Relaxed structures: Pm-3m MgPd(110) on P42/mnm IrO2(100)

1 cell of MgPd(110) on 1 of IrO2(100), with [001] along [001]; the film is strained by +0.6% and +0.5% in the plane and −0.3% along its normal. The learned potential PET-MAD placed the film on the substrate, for up to three pairs of terminations. DFT then relaxed up to 6 Å on each side of the interface, with the rest of the substrate held and the rest of the film rigid, and the same atoms of each slab alone.

The interface (6 Ir, 6 Mg, 12 O and 6 Pd atoms), relaxed in r2SCAN+rVV10:
30
Lattice="3.1588 0 0 0 4.4701 0 0 0 40.32" pbc="T T F"
O 3.157 1.662 7.414
Ir 1.576 2.199 8.416
O 3.156 3.123 9.265
O 1.58 0.891 9.815
Ir 0 0.009 10.659
O 1.58 3.613 11.529
O 3.158 1.378 12.049
Ir 1.579 2.235 12.916
O 0 3.09 13.771
O 1.579 0.855 14.296
Ir 0 4.467 15.152
O 1.579 3.598 15.988
O 0 1.357 16.559
Ir 1.579 2.249 17.391
O 0 3.16 18.183
O 1.579 0.969 18.863
Ir 0 0.049 19.659
O 1.579 3.45 20.514
Mg 3.158 2.504 21.469
Pd 1.579 0.459 22.091
Pd 1.578 2.501 24.011
Mg 3.158 0.251 24.14
Mg 3.158 2.434 26.248
Pd 1.578 0.185 26.309
Mg 3.158 0.148 28.491
Pd 1.578 2.383 28.491
Pd 1.578 0.146 30.7
Mg 0 2.382 30.668
Pd 1.579 2.382 32.752
Mg 3.158 0.148 32.971

The strained slab of Pm-3m MgPd(110) alone (6 Mg and 6 Pd atoms), relaxed in r2SCAN+rVV10:
12
Lattice="3.1588 0 0 0 4.4701 0 0 0 25.6" pbc="T T F"
Mg 0.002 2.391 7.136
Pd 1.581 0.156 7.43
Mg 0.001 0.153 9.513
Pd 1.581 2.389 9.453
Pd 1.58 0.154 11.714
Mg 0 2.389 11.681
Mg 3.158 0.153 13.904
Pd 1.579 2.388 13.904
Pd 1.579 0.151 16.113
Mg 0 2.387 16.081
Pd 1.579 2.387 18.166
Mg 3.158 0.153 18.384
